Relaxed point defects in TaGaNi (Cmcm)

Each is one defect in a periodic cell, named by the atoms that it adds and removes. Nearby atoms may have rearranged, and its site needn't be the most stable one. Unless it was free, the lattice is the bulk crystal's, which may come from another functional.

One Ni vacancy (Ga16Ni15Ta16, net moment 11.9 μB), relaxed in r2SCAN:
47
Lattice="4.906 0 -7.9557 4.906 0 7.9557 -4.906 -8.4809 0" pbc="T T T"
Ga 1.456 -7.366 -5.967
Ni 3.732 -3.564 -5.967
Ga 4.952 -1.549 -5.967
Ta -0.009 -5.597 -4.459
Ta 2.488 -1.394 -4.502
Ga 2.47 -4.363 -4.103
Ga 4.933 -0.008 -3.959
Ta 4.931 -2.847 -3.476
Ta 2.501 -7.067 -3.425
Ga 0.041 -6.917 -1.988
Ni -1.189 -4.901 -1.972
Ni 1.233 -4.887 -1.997
Ni 3.717 -4.901 -2.007
Ga 2.481 -2.71 -2.036
Ni 1.272 -0.681 -2.005
Ni 3.684 -0.683 -1.989
Ni 6.178 -0.681 -1.974
Ta -2.405 -7.067 -0.553
Ta 2.486 -7.085 -0.515
Ta 0.025 -2.847 -0.502
Ta 4.937 -2.827 -0.508
Ga 0.017 -8.475 -0.001
Ga 2.471 -4.222 -0.007
Ga 0.027 -0.008 -0.02
Ga -2.436 -4.363 0.124
Ta 0.023 -5.641 0.531
Ta 4.897 -5.597 0.48
Ta 2.48 -1.387 0.512
Ta 7.394 -1.394 0.524
Ni 1.296 -7.812 1.989
Ni 3.724 -7.807 1.989
Ni -1.157 -7.659 1.989
Ga 2.492 -5.792 1.989
Ni 1.23 -3.585 1.989
Ni 3.719 -3.579 1.989
Ni 6.126 -3.544 1.989
Ga 4.905 -1.536 1.989
Ta 0.023 -5.641 3.446
Ta 2.48 -1.387 3.465
Ga 0.017 -8.475 3.978
Ga 2.471 -4.222 3.984
Ta 2.486 -7.085 4.492
Ta 4.937 -2.827 4.485
Ga 0.041 -6.917 5.965
Ni 1.233 -4.887 5.974
Ga 2.481 -2.71 6.013
Ni 3.684 -0.683 5.967
